Relaxed structures from a DFT study of these cases:
- a single Cu adatom on TiN(111), with a full layer of NH in the places of the next N
- a 2-atom Cu cluster on TiN(111), with a full layer of NH in the places of the next N
- a 3-atom Cu cluster on TiN(111), with a full layer of NH in the places of the next N
- a 4-atom Cu cluster on TiN(111), with a full layer of NH in the places of the next N
- a 5-atom Cu cluster on TiN(111), with a full layer of NH in the places of the next N
- a 6-atom Cu cluster on TiN(111), with a full layer of NH in the places of the next N

They can include metastable forms and reference structures, such as a clean host or a free molecule. Learned potentials proposed many of the starting structures, and made any amorphous part.

A slab (Cu6H12N48O12Ti48, net moment 0.4 μB), relaxed in r2SCAN+rVV10 with the first 48 atoms held:
126
Lattice="10.3475 0 0 -5.1737 8.9612 0 0 0 28.9" pbc="T T F"
O 1.725 0 2
O 6.898 0 2
O -0.862 1.494 2
O 4.311 1.494 2
O 1.725 2.987 2
O 6.898 2.987 2
O -0.862 4.481 2
O 4.311 4.481 2
O -3.449 5.974 2
O 1.725 5.974 2
O -0.862 7.468 2
O 4.311 7.468 2
Ti 3.449 0 2.95
Ti 8.623 0 2.95
Ti 0.862 1.494 2.95
Ti 6.036 1.494 2.95
Ti -1.725 2.987 2.95
Ti 3.449 2.987 2.95
Ti 0.862 4.481 2.95
Ti 6.036 4.481 2.95
Ti -1.725 5.974 2.95
Ti 3.449 5.974 2.95
Ti -4.312 7.468 2.95
Ti 0.862 7.468 2.95
N 0 0 4.17
N 5.174 0 4.17
N 2.587 1.494 4.17
N 7.761 1.494 4.17
N 0 2.987 4.17
N 5.174 2.987 4.17
N -2.587 4.481 4.17
N 2.587 4.481 4.17
N 0 5.974 4.17
N 5.174 5.974 4.17
N -2.587 7.468 4.17
N 2.587 7.468 4.17
Ti 1.725 0 5.389
Ti 6.898 0 5.389
Ti -0.862 1.494 5.389
Ti 4.311 1.494 5.389
Ti 1.725 2.987 5.389
Ti 6.898 2.987 5.389
Ti -0.862 4.481 5.389
Ti 4.311 4.481 5.389
Ti -3.449 5.974 5.389
Ti 1.725 5.974 5.389
Ti -0.862 7.468 5.389
Ti 4.311 7.468 5.389
N 3.449 -0.001 6.607
N 0.86 1.491 6.606
N 6.039 1.494 6.602
N -1.722 2.99 6.606
N 3.449 2.987 6.603
N 0.863 4.48 6.608
N 6.039 4.484 6.61
N -1.722 5.977 6.609
N 3.449 5.973 6.613
N -4.313 7.47 6.614
N 0.865 7.468 6.61
N 3.45 8.959 6.611
Ti -0.003 0.008 7.838
Ti 5.179 0.009 7.816
Ti 2.582 1.494 7.824
Ti 7.757 1.505 7.826
Ti 0.002 2.984 7.825
Ti 5.168 2.977 7.819
Ti -2.572 4.49 7.827
Ti 2.585 4.47 7.829
Ti 0.01 5.974 7.834
Ti 5.177 5.98 7.848
Ti -2.58 7.462 7.835
Ti 2.592 7.465 7.843
N 6.897 0.007 9.042
N 4.316 1.494 9.044
N 6.905 2.987 9.034
N 4.301 4.48 9.033
N 1.72 5.972 9.049
N -0.864 7.46 9.048
N -3.454 8.954 9.05
N -0.862 1.498 9.051
N 1.724 2.98 9.052
N -0.858 4.491 9.055
N -3.433 5.988 9.061
N 4.306 7.46 9.068
Ti 3.467 0.024 10.233
Ti -1.69 2.969 10.25
Ti 6.051 4.453 10.19
Ti 0.895 1.512 10.265
Ti 6.056 1.495 10.294
Ti 3.486 2.989 10.262
Ti 0.847 4.492 10.26
Ti -1.727 5.971 10.339
Ti 3.405 5.97 10.28
Ti -4.304 7.475 10.284
Ti 0.839 7.472 10.271
Ti 3.449 8.958 10.274
N 5.175 0.008 11.349
N 5.194 3 11.343
N 5.143 5.959 11.325
N 2.549 7.479 11.35
N 2.596 1.496 11.355
N 7.773 1.504 11.362
N 0.013 2.98 11.367
N 7.727 4.494 11.434
N 0 5.977 11.363
N -2.567 7.478 11.408
N 2.6 4.479 11.48
N 5.148 8.937 11.455
H 5.237 5.264 12.098
H 2.231 3.87 12.218
H 0.076 0.602 12.26
H 7.787 3.889 12.258
H -2.437 7.991 12.285
H 5.167 0.015 12.364
H 7.785 1.45 12.377
H 2.643 1.492 12.372
H -0.042 3.038 12.381
H 5.188 3.042 12.365
H 0.058 5.984 12.378
H 2.488 7.65 12.357
Cu -3.044 5.984 12.809
Cu 5.113 7.415 12.814
Cu 3.271 5.589 13.012
Cu 5.399 5.264 14.147
Cu -3.823 7.231 14.693
Cu 3.942 6.991 14.792

A slab (Cu6H12N48O12Ti48), relaxed in r2SCAN+rVV10 with the first 48 atoms held:
126
Lattice="10.3475 0 0 -5.1737 8.9612 0 0 0 28.9" pbc="T T F"
O 1.725 0 2
O 6.898 0 2
O -0.862 1.494 2
O 4.311 1.494 2
O 1.725 2.987 2
O 6.898 2.987 2
O -0.862 4.481 2
O 4.311 4.481 2
O -3.449 5.974 2
O 1.725 5.974 2
O -0.862 7.468 2
O 4.311 7.468 2
Ti 3.449 0 2.95
Ti 8.623 0 2.95
Ti 0.862 1.494 2.95
Ti 6.036 1.494 2.95
Ti -1.725 2.987 2.95
Ti 3.449 2.987 2.95
Ti 0.862 4.481 2.95
Ti 6.036 4.481 2.95
Ti -1.725 5.974 2.95
Ti 3.449 5.974 2.95
Ti -4.312 7.468 2.95
Ti 0.862 7.468 2.95
N 0 0 4.17
N 5.174 0 4.17
N 2.587 1.494 4.17
N 7.761 1.494 4.17
N 0 2.987 4.17
N 5.174 2.987 4.17
N -2.587 4.481 4.17
N 2.587 4.481 4.17
N 0 5.974 4.17
N 5.174 5.974 4.17
N -2.587 7.468 4.17
N 2.587 7.468 4.17
Ti 1.725 0 5.389
Ti 6.898 0 5.389
Ti -0.862 1.494 5.389
Ti 4.311 1.494 5.389
Ti 1.725 2.987 5.389
Ti 6.898 2.987 5.389
Ti -0.862 4.481 5.389
Ti 4.311 4.481 5.389
Ti -3.449 5.974 5.389
Ti 1.725 5.974 5.389
Ti -0.862 7.468 5.389
Ti 4.311 7.468 5.389
N 8.625 -0.001 6.605
N 0.863 1.492 6.608
N 6.034 1.492 6.606
N -1.725 2.989 6.605
N 3.449 2.985 6.606
N 0.86 4.482 6.606
N 6.037 4.482 6.607
N -1.725 5.976 6.613
N 3.451 5.975 6.606
N -4.31 7.468 6.612
N 0.86 7.468 6.608
N -1.725 8.96 6.613
Ti -0.002 0.009 7.83
Ti 2.58 1.5 7.831
Ti 7.761 1.493 7.806
Ti -0.004 2.993 7.821
Ti 5.17 2.981 7.821
Ti 2.587 4.481 7.806
Ti 7.754 4.474 7.83
Ti 0.008 5.977 7.83
Ti 5.172 5.965 7.83
Ti 2.594 7.468 7.821
Ti 0.008 8.958 7.831
Ti -2.587 7.468 7.864
N -0.859 1.503 9.047
N 4.312 1.495 9.038
N 1.715 2.989 9.047
N 6.888 2.986 9.047
N -0.861 4.479 9.037
N 4.315 4.471 9.047
N 1.731 5.982 9.047
N 4.309 7.468 9.037
N 1.731 8.954 9.047
N 1.717 0.015 9.06
N 6.89 5.96 9.059
N -0.846 7.468 9.061
Ti 3.457 0.014 10.26
Ti 8.598 0.001 10.253
Ti 0.869 1.483 10.321
Ti 6.049 1.516 10.253
Ti -1.713 2.966 10.253
Ti 3.462 3.009 10.253
Ti 0.875 4.459 10.253
Ti 6.043 4.493 10.322
Ti -1.716 5.961 10.257
Ti 3.424 5.974 10.253
Ti 0.85 7.468 10.321
Ti 6.02 7.468 10.255
N 7.761 1.494 11.345
N 2.587 4.481 11.345
N -2.588 7.467 11.266
N 5.171 0.008 11.412
N 2.595 1.495 11.412
N -0.01 3.003 11.361
N 5.165 2.971 11.361
N -2.579 4.481 11.411
N -0.004 5.967 11.412
N 5.17 5.981 11.411
N 2.605 7.468 11.362
N 5.169 8.954 11.412
H 5.269 0.508 12.306
H 2.981 1.825 12.307
H -2.186 4.158 12.307
H 0.094 5.465 12.305
H 4.694 6.161 12.306
H -2.605 7.452 12.299
H 4.688 8.784 12.305
H 7.761 1.497 12.362
H 0.025 2.944 12.377
H 5.198 3.029 12.377
H 2.59 4.482 12.361
H 2.537 7.469 12.377
Cu 1.496 0.394 12.793
Cu 6.659 5.561 12.803
Cu -0.417 7.468 12.788
Cu -1.905 6.271 14.211
Cu -3.967 7.462 14.208
Cu -1.903 8.658 14.217

A slab (Cu6H12N48O12Ti48), relaxed in RPBE with the first 48 atoms held:
126
Lattice="10.3475 0 0 -5.1737 8.9612 0 0 0 28.9" pbc="T T F"
O 1.725 0 2
O 6.898 0 2
O -0.862 1.494 2
O 4.311 1.494 2
O 1.725 2.987 2
O 6.898 2.987 2
O -0.862 4.481 2
O 4.311 4.481 2
O -3.449 5.974 2
O 1.725 5.974 2
O -0.862 7.468 2
O 4.311 7.468 2
Ti 3.449 0 2.95
Ti 8.623 0 2.95
Ti 0.862 1.494 2.95
Ti 6.036 1.494 2.95
Ti -1.725 2.987 2.95
Ti 3.449 2.987 2.95
Ti 0.862 4.481 2.95
Ti 6.036 4.481 2.95
Ti -1.725 5.974 2.95
Ti 3.449 5.974 2.95
Ti -4.312 7.468 2.95
Ti 0.862 7.468 2.95
N 0 0 4.17
N 5.174 0 4.17
N 2.587 1.494 4.17
N 7.761 1.494 4.17
N 0 2.987 4.17
N 5.174 2.987 4.17
N -2.587 4.481 4.17
N 2.587 4.481 4.17
N 0 5.974 4.17
N 5.174 5.974 4.17
N -2.587 7.468 4.17
N 2.587 7.468 4.17
Ti 1.725 0 5.389
Ti 6.898 0 5.389
Ti -0.862 1.494 5.389
Ti 4.311 1.494 5.389
Ti 1.725 2.987 5.389
Ti 6.898 2.987 5.389
Ti -0.862 4.481 5.389
Ti 4.311 4.481 5.389
Ti -3.449 5.974 5.389
Ti 1.725 5.974 5.389
Ti -0.862 7.468 5.389
Ti 4.311 7.468 5.389
N 3.447 -0.001 6.641
N 0.861 1.49 6.638
N 6.039 1.494 6.634
N -1.722 2.99 6.637
N 3.449 2.988 6.636
N 0.864 4.481 6.641
N 6.039 4.485 6.644
N -1.725 5.978 6.642
N 3.45 5.972 6.646
N 0.865 7.468 6.644
N 6.033 7.469 6.648
N 3.451 8.958 6.645
Ti 0 0.011 7.894
Ti 5.178 0.01 7.87
Ti 2.58 1.496 7.88
Ti 7.757 1.504 7.879
Ti 0.002 2.983 7.877
Ti 5.169 2.978 7.876
Ti -2.569 4.489 7.884
Ti 2.586 4.472 7.889
Ti 0.005 5.976 7.886
Ti 5.175 5.981 7.91
Ti -2.583 7.462 7.895
Ti 2.593 7.462 7.9
N 6.898 0.005 9.113
N -0.861 1.497 9.122
N 4.316 1.494 9.114
N 1.725 2.981 9.125
N 6.906 2.989 9.105
N -0.858 4.494 9.129
N 4.3 4.481 9.113
N -3.436 5.99 9.14
N 1.722 5.973 9.123
N -0.867 7.457 9.124
N 4.303 7.455 9.15
N -3.455 8.954 9.125
Ti 3.467 0.027 10.321
Ti -1.687 2.964 10.334
Ti 0.837 4.492 10.334
Ti 6.047 4.456 10.284
Ti 0.899 1.517 10.355
Ti 6.06 1.495 10.381
Ti 3.491 2.986 10.358
Ti 3.397 5.957 10.414
Ti -4.314 7.478 10.403
Ti 0.837 7.472 10.361
Ti 3.449 8.953 10.367
Ti -1.739 5.968 10.457
N 5.175 0.01 11.461
N 2.597 1.496 11.472
N 7.775 1.506 11.478
N 0.015 2.982 11.486
N 5.201 2.991 11.456
N 0.001 5.976 11.481
N 5.148 5.961 11.453
N -2.57 7.482 11.53
N 2.543 7.486 11.46
N 2.616 4.475 11.634
N 7.726 4.494 11.567
N 5.143 8.93 11.591
H 2.061 3.895 12.278
H 5.303 5.315 12.263
H 0.056 0.619 12.382
H 7.754 3.837 12.357
H -2.466 7.985 12.421
H 5.168 0.013 12.482
H 7.781 1.442 12.497
H 2.644 1.507 12.493
H -0.067 3.032 12.503
H 5.185 3.043 12.482
H 0.08 5.972 12.499
H 2.517 7.585 12.482
Cu -2.928 5.94 13.076
Cu 5.172 7.406 13.057
Cu 3.324 5.42 13.293
Cu 5.497 5.218 14.464
Cu -3.711 7.267 14.994
Cu 3.93 6.957 15.078

A slab (Cu6H12N48O12Ti48), relaxed in PBEsol with the first 48 atoms held:
126
Lattice="10.3475 0 0 -5.1737 8.9612 0 0 0 28.9" pbc="T T F"
O 1.725 0 2
O 6.898 0 2
O -0.862 1.494 2
O 4.311 1.494 2
O 1.725 2.987 2
O 6.898 2.987 2
O -0.862 4.481 2
O 4.311 4.481 2
O -3.449 5.974 2
O 1.725 5.974 2
O -0.862 7.468 2
O 4.311 7.468 2
Ti 3.449 0 2.95
Ti 8.623 0 2.95
Ti 0.862 1.494 2.95
Ti 6.036 1.494 2.95
Ti -1.725 2.987 2.95
Ti 3.449 2.987 2.95
Ti 0.862 4.481 2.95
Ti 6.036 4.481 2.95
Ti -1.725 5.974 2.95
Ti 3.449 5.974 2.95
Ti -4.312 7.468 2.95
Ti 0.862 7.468 2.95
N 0 0 4.17
N 5.174 0 4.17
N 2.587 1.494 4.17
N 7.761 1.494 4.17
N 0 2.987 4.17
N 5.174 2.987 4.17
N -2.587 4.481 4.17
N 2.587 4.481 4.17
N 0 5.974 4.17
N 5.174 5.974 4.17
N -2.587 7.468 4.17
N 2.587 7.468 4.17
Ti 1.725 0 5.389
Ti 6.898 0 5.389
Ti -0.862 1.494 5.389
Ti 4.311 1.494 5.389
Ti 1.725 2.987 5.389
Ti 6.898 2.987 5.389
Ti -0.862 4.481 5.389
Ti 4.311 4.481 5.389
Ti -3.449 5.974 5.389
Ti 1.725 5.974 5.389
Ti -0.862 7.468 5.389
Ti 4.311 7.468 5.389
N 3.449 -0.001 6.594
N 0.861 1.49 6.594
N 6.04 1.493 6.589
N -1.722 2.99 6.593
N 3.449 2.987 6.59
N 0.863 4.48 6.594
N 6.039 4.483 6.596
N -1.723 5.977 6.596
N 3.449 5.973 6.599
N -4.313 7.47 6.6
N 0.864 7.468 6.597
N 3.45 8.959 6.598
Ti -0.002 0.008 7.818
Ti 5.18 0.009 7.798
Ti 2.584 1.494 7.803
Ti 7.759 1.503 7.806
Ti 0.003 2.984 7.804
Ti 5.17 2.978 7.798
Ti -2.571 4.49 7.807
Ti 2.585 4.471 7.809
Ti 0.009 5.975 7.812
Ti 5.177 5.98 7.824
Ti -2.581 7.463 7.814
Ti 2.592 7.465 7.82
N 6.898 0.007 9.011
N -0.861 1.498 9.02
N 4.317 1.494 9.012
N 1.725 2.98 9.02
N 6.907 2.988 9.002
N -0.858 4.492 9.023
N 4.301 4.481 8.998
N -3.434 5.989 9.029
N 1.718 5.972 9.015
N -0.866 7.458 9.018
N 4.305 7.459 9.035
N -3.453 8.953 9.019
Ti 6.049 4.451 10.141
Ti 3.471 0.024 10.189
Ti 0.898 1.513 10.22
Ti 6.056 1.498 10.247
Ti -1.688 2.966 10.205
Ti 3.489 2.986 10.211
Ti 0.844 4.492 10.212
Ti 3.398 5.97 10.233
Ti -4.306 7.474 10.242
Ti 0.842 7.473 10.226
Ti 3.445 8.958 10.226
Ti -1.724 5.971 10.299
N 5.176 0.01 11.305
N 2.598 1.498 11.313
N 7.775 1.506 11.321
N 0.017 2.978 11.326
N 5.196 3.005 11.301
N 0.001 5.976 11.319
N 5.138 5.956 11.283
N 2.545 7.477 11.311
N 2.601 4.482 11.441
N 7.726 4.49 11.395
N -2.563 7.481 11.37
N 5.145 8.932 11.42
H 5.229 5.214 12.039
H 2.211 3.831 12.145
H 0.078 0.641 12.2
H 7.775 3.842 12.199
H -2.448 8.018 12.248
H 5.173 0.009 12.329
H 7.785 1.436 12.343
H 2.656 1.495 12.338
H -0.045 3.049 12.347
H 5.182 3.069 12.333
H 0.066 5.979 12.342
H 2.524 7.646 12.333
Cu -3.047 5.983 12.696
Cu 5.128 7.407 12.731
Cu 3.273 5.605 12.917
Cu 5.405 5.247 14.05
Cu -3.809 7.197 14.618
Cu 3.959 6.975 14.716
